Relaxed structures from a DFT study of the reaction NH3 → NH2* + H* (dissociative adsorption) on Mo(110), with half a layer of O in threefold hollows (2×1)

They can include metastable forms and reference structures, such as a clean host or a free molecule. Learned potentials proposed many of the starting structures, and made any amorphous part.

A slab (H3Mo64NO8), relaxed in r2SCAN+rVV10 with the first 32 atoms held:
76
Lattice="10.8912 0 0 -3.6304 10.2683 0 0 0 22.5" pbc="T T F"
Mo 0.908 1.284 6
Mo 3.63 1.284 6
Mo 6.353 1.284 6
Mo 9.076 1.284 6
Mo 0 3.851 6
Mo 2.723 3.851 6
Mo 5.446 3.851 6
Mo 8.168 3.851 6
Mo -0.908 6.418 6
Mo 1.815 6.418 6
Mo 4.538 6.418 6
Mo 7.261 6.418 6
Mo -1.815 8.985 6
Mo 0.908 8.985 6
Mo 3.63 8.985 6
Mo 6.353 8.985 6
Mo 0 0 8.223
Mo 2.723 0 8.223
Mo 5.446 0 8.223
Mo 8.168 0 8.223
Mo -0.908 2.567 8.223
Mo 1.815 2.567 8.223
Mo 4.538 2.567 8.223
Mo 7.261 2.567 8.223
Mo -1.815 5.134 8.223
Mo 0.908 5.134 8.223
Mo 3.63 5.134 8.223
Mo 6.353 5.134 8.223
Mo -2.723 7.701 8.223
Mo 0 7.701 8.223
Mo 2.723 7.701 8.223
Mo 5.446 7.701 8.223
Mo 3.614 1.311 10.421
Mo 9.056 1.298 10.426
Mo 2.701 3.87 10.436
Mo 8.15 3.858 10.425
Mo 1.793 6.431 10.431
Mo 7.249 6.44 10.439
Mo 0.891 9.001 10.425
Mo 6.353 8.989 10.441
Mo 0.902 1.296 10.478
Mo 6.347 1.29 10.483
Mo -0.009 3.858 10.488
Mo 5.442 3.86 10.481
Mo -0.926 6.44 10.49
Mo 4.529 6.424 10.483
Mo -1.812 8.999 10.479
Mo 3.626 8.992 10.479
Mo 5.34 0.082 12.62
Mo 10.784 0.078 12.605
Mo 4.422 2.644 12.629
Mo 9.871 2.639 12.637
Mo 3.508 5.217 12.64
Mo 8.954 5.204 12.611
Mo 2.593 7.779 12.63
Mo 1.826 2.538 12.701
Mo 7.278 2.528 12.696
Mo 0.911 5.104 12.706
Mo 6.354 5.085 12.676
Mo 0.005 7.672 12.688
Mo 5.43 7.662 12.664
Mo -0.89 10.239 12.672
Mo 4.557 10.233 12.694
Mo 8.023 7.721 12.777
O 1.303 0.901 13.804
O 6.749 0.906 13.813
O 0.382 3.474 13.822
O 5.837 3.467 13.811
O -0.53 6.041 13.83
O 4.958 6.042 13.826
O 4.031 8.602 13.81
O -1.312 8.676 13.847
N 7.623 7.45 15.029
H 6.788 6.954 15.33
H -2.449 6.948 15.366
H 7.642 8.367 15.467

A slab (H3Mo64NO8), relaxed in r2SCAN+rVV10 with the first 32 atoms held:
76
Lattice="10.8912 0 0 -3.6304 10.2683 0 0 0 22.5" pbc="T T F"
Mo 0.908 1.284 6
Mo 3.63 1.284 6
Mo 6.353 1.284 6
Mo 9.076 1.284 6
Mo 0 3.851 6
Mo 2.723 3.851 6
Mo 5.446 3.851 6
Mo 8.168 3.851 6
Mo -0.908 6.418 6
Mo 1.815 6.418 6
Mo 4.538 6.418 6
Mo 7.261 6.418 6
Mo -1.815 8.985 6
Mo 0.908 8.985 6
Mo 3.63 8.985 6
Mo 6.353 8.985 6
Mo 0 0 8.223
Mo 2.723 0 8.223
Mo 5.446 0 8.223
Mo 8.168 0 8.223
Mo -0.908 2.567 8.223
Mo 1.815 2.567 8.223
Mo 4.538 2.567 8.223
Mo 7.261 2.567 8.223
Mo -1.815 5.134 8.223
Mo 0.908 5.134 8.223
Mo 3.63 5.134 8.223
Mo 6.353 5.134 8.223
Mo -2.723 7.701 8.223
Mo 0 7.701 8.223
Mo 2.723 7.701 8.223
Mo 5.446 7.701 8.223
Mo 3.614 1.3 10.429
Mo 9.053 1.29 10.425
Mo 2.694 3.868 10.438
Mo 8.149 3.865 10.427
Mo 1.789 6.425 10.444
Mo 7.246 6.43 10.433
Mo 0.887 9.002 10.422
Mo 6.336 9 10.431
Mo 0.904 1.29 10.481
Mo 6.347 1.294 10.484
Mo -0.015 3.852 10.473
Mo 5.437 3.864 10.489
Mo -0.902 6.416 10.491
Mo 4.538 6.426 10.482
Mo -1.821 8.994 10.482
Mo 3.623 8.992 10.477
Mo 5.342 0.083 12.632
Mo 10.786 0.083 12.633
Mo 4.439 2.65 12.637
Mo 9.878 2.658 12.61
Mo 3.557 5.206 12.614
Mo 8.99 5.222 12.635
Mo 2.621 7.822 12.606
Mo 8.066 7.786 12.628
Mo 1.825 2.533 12.688
Mo 7.283 2.541 12.696
Mo 6.39 5.108 12.706
Mo 0.017 7.68 12.692
Mo 5.469 7.668 12.702
Mo -0.883 10.244 12.694
Mo 4.563 10.244 12.698
Mo 0.99 5.144 12.81
O 1.316 0.909 13.812
O 6.757 0.916 13.816
O 0.374 3.413 13.834
O 5.855 3.485 13.822
O 4.935 6.041 13.831
O -0.53 6.075 13.845
O -1.409 8.624 13.812
O 4.042 8.611 13.817
N 1.869 5.29 14.994
H 2.835 5.461 15.264
H 1.565 4.405 15.397
H 1.301 6.029 15.402

A slab (H3Mo64NO8), relaxed in r2SCAN+rVV10 with the first 32 atoms held:
76
Lattice="10.8912 0 0 -3.6304 10.2683 0 0 0 22.5" pbc="T T F"
Mo 0.908 1.284 6
Mo 3.63 1.284 6
Mo 6.353 1.284 6
Mo 9.076 1.284 6
Mo 0 3.851 6
Mo 2.723 3.851 6
Mo 5.446 3.851 6
Mo 8.168 3.851 6
Mo -0.908 6.418 6
Mo 1.815 6.418 6
Mo 4.538 6.418 6
Mo 7.261 6.418 6
Mo -1.815 8.985 6
Mo 0.908 8.985 6
Mo 3.63 8.985 6
Mo 6.353 8.985 6
Mo 0 0 8.223
Mo 2.723 0 8.223
Mo 5.446 0 8.223
Mo 8.168 0 8.223
Mo -0.908 2.567 8.223
Mo 1.815 2.567 8.223
Mo 4.538 2.567 8.223
Mo 7.261 2.567 8.223
Mo -1.815 5.134 8.223
Mo 0.908 5.134 8.223
Mo 3.63 5.134 8.223
Mo 6.353 5.134 8.223
Mo -2.723 7.701 8.223
Mo 0 7.701 8.223
Mo 2.723 7.701 8.223
Mo 5.446 7.701 8.223
Mo 3.618 1.305 10.439
Mo 9.053 1.296 10.43
Mo 2.722 3.855 10.44
Mo 8.152 3.867 10.425
Mo 1.795 6.433 10.427
Mo 7.244 6.445 10.421
Mo 0.889 8.992 10.423
Mo 6.331 9.005 10.436
Mo 0.898 1.29 10.482
Mo 6.335 1.306 10.49
Mo -0.005 3.858 10.478
Mo 5.448 3.866 10.478
Mo -0.915 6.424 10.482
Mo 4.532 6.431 10.478
Mo -1.819 8.994 10.48
Mo 3.62 8.992 10.488
Mo 5.324 0.069 12.611
Mo 10.768 0.085 12.639
Mo 9.853 2.645 12.631
Mo 3.523 5.212 12.606
Mo 8.97 5.218 12.621
Mo 2.609 7.775 12.637
Mo 8.051 7.778 12.628
Mo 1.799 2.528 12.664
Mo 7.265 2.539 12.687
Mo 0.926 5.099 12.694
Mo 6.37 5.106 12.671
Mo 0.017 7.662 12.696
Mo 5.457 7.674 12.701
Mo -0.908 10.218 12.675
Mo 4.54 10.24 12.706
Mo 4.39 2.589 12.777
O 1.329 0.908 13.826
O 6.728 0.908 13.83
O 0.398 3.468 13.81
O 5.949 3.543 13.847
O -0.51 6.04 13.813
O 4.933 6.036 13.804
O -1.426 8.599 13.811
O 4.014 8.609 13.821
N 3.999 2.306 15.029
H 3.177 1.787 15.327
H 4.831 1.826 15.367
H 3.991 3.221 15.471

A slab (H3Mo64NO8), relaxed in r2SCAN+rVV10 with the first 32 atoms held:
76
Lattice="10.8912 0 0 -3.6304 10.2683 0 0 0 22.5" pbc="T T F"
Mo 0.908 1.284 6
Mo 3.63 1.284 6
Mo 6.353 1.284 6
Mo 9.076 1.284 6
Mo 0 3.851 6
Mo 2.723 3.851 6
Mo 5.446 3.851 6
Mo 8.168 3.851 6
Mo -0.908 6.418 6
Mo 1.815 6.418 6
Mo 4.538 6.418 6
Mo 7.261 6.418 6
Mo -1.815 8.985 6
Mo 0.908 8.985 6
Mo 3.63 8.985 6
Mo 6.353 8.985 6
Mo 0 0 8.223
Mo 2.723 0 8.223
Mo 5.446 0 8.223
Mo 8.168 0 8.223
Mo -0.908 2.567 8.223
Mo 1.815 2.567 8.223
Mo 4.538 2.567 8.223
Mo 7.261 2.567 8.223
Mo -1.815 5.134 8.223
Mo 0.908 5.134 8.223
Mo 3.63 5.134 8.223
Mo 6.353 5.134 8.223
Mo -2.723 7.701 8.223
Mo 0 7.701 8.223
Mo 2.723 7.701 8.223
Mo 5.446 7.701 8.223
Mo 3.618 1.302 10.433
Mo 9.054 1.286 10.423
Mo 8.152 3.864 10.417
Mo 7.244 6.436 10.428
Mo 0.888 9.002 10.42
Mo 6.334 9.003 10.423
Mo 0.898 1.283 10.469
Mo 6.348 1.291 10.481
Mo -0.024 3.842 10.457
Mo 2.698 3.872 10.46
Mo 5.437 3.867 10.491
Mo -0.909 6.419 10.478
Mo 1.803 6.411 10.452
Mo 4.541 6.423 10.497
Mo -1.823 8.995 10.477
Mo 3.621 8.986 10.48
Mo 5.342 0.09 12.635
Mo 10.788 0.096 12.621
Mo 9.896 2.691 12.601
Mo 8.99 5.222 12.622
Mo 2.625 7.809 12.592
Mo 8.062 7.792 12.623
Mo 1.794 2.537 12.69
Mo 7.277 2.547 12.681
Mo 4.45 2.632 12.665
Mo 6.37 5.116 12.686
Mo 0.006 7.698 12.682
Mo 5.467 7.664 12.69
Mo -0.885 10.249 12.693
Mo 4.566 10.245 12.694
Mo 0.92 5.15 12.756
Mo 3.542 5.192 12.757
O 1.302 0.884 13.815
O 6.763 0.915 13.808
O 0.39 3.437 13.846
O 5.909 3.482 13.826
O -0.552 6.099 13.824
O -1.422 8.632 13.803
O 4.033 8.613 13.802
H 3.223 3.26 13.859
O 5.044 6.077 13.87
N 2.237 5.474 14.417
H 2.162 6.342 14.94
H 2.238 4.717 15.098

A slab (H3Mo64NO8), relaxed in r2SCAN+rVV10 with the first 32 atoms held:
76
Lattice="10.8912 0 0 -3.6304 10.2683 0 0 0 22.5" pbc="T T F"
Mo 0.908 1.284 6
Mo 3.63 1.284 6
Mo 6.353 1.284 6
Mo 9.076 1.284 6
Mo 0 3.851 6
Mo 2.723 3.851 6
Mo 5.446 3.851 6
Mo 8.168 3.851 6
Mo -0.908 6.418 6
Mo 1.815 6.418 6
Mo 4.538 6.418 6
Mo 7.261 6.418 6
Mo -1.815 8.985 6
Mo 0.908 8.985 6
Mo 3.63 8.985 6
Mo 6.353 8.985 6
Mo 0 0 8.223
Mo 2.723 0 8.223
Mo 5.446 0 8.223
Mo 8.168 0 8.223
Mo -0.908 2.567 8.223
Mo 1.815 2.567 8.223
Mo 4.538 2.567 8.223
Mo 7.261 2.567 8.223
Mo -1.815 5.134 8.223
Mo 0.908 5.134 8.223
Mo 3.63 5.134 8.223
Mo 6.353 5.134 8.223
Mo -2.723 7.701 8.223
Mo 0 7.701 8.223
Mo 2.723 7.701 8.223
Mo 5.446 7.701 8.223
Mo 3.618 1.301 10.441
Mo 9.064 1.31 10.416
Mo 2.716 3.862 10.445
Mo 8.152 3.864 10.421
Mo 1.811 6.436 10.444
Mo 7.236 6.434 10.419
Mo 0.897 8.995 10.431
Mo 6.333 9.005 10.423
Mo 0.899 1.287 10.474
Mo 6.344 1.295 10.482
Mo -0.002 3.858 10.472
Mo 5.43 3.859 10.494
Mo -0.921 6.428 10.468
Mo 4.514 6.441 10.511
Mo -1.824 8.997 10.477
Mo 3.633 9.013 10.468
Mo 5.338 0.048 12.633
Mo 10.78 0.101 12.615
Mo 9.869 2.647 12.619
Mo 0.847 5.092 12.63
Mo 8.948 5.228 12.618
Mo 8.045 7.775 12.627
Mo 1.803 2.538 12.695
Mo 7.276 2.528 12.686
Mo 4.438 2.663 12.672
Mo 6.374 5.102 12.675
Mo 3.505 5.209 12.742
Mo -0.026 7.689 12.669
Mo 5.447 7.665 12.68
Mo 2.568 7.767 12.716
Mo -0.895 10.243 12.699
Mo 4.546 10.226 12.678
O 1.29 0.89 13.818
O 6.731 0.9 13.799
O 0.381 3.475 13.814
H 3.231 3.494 13.825
O 5.909 3.47 13.825
O -0.5 6.062 13.804
O -1.45 8.616 13.805
O 4.091 8.65 13.838
O 5.083 6.054 13.857
N 2.577 6.348 14.338
H 1.72 6.138 14.844
H 3.306 6.534 15.028
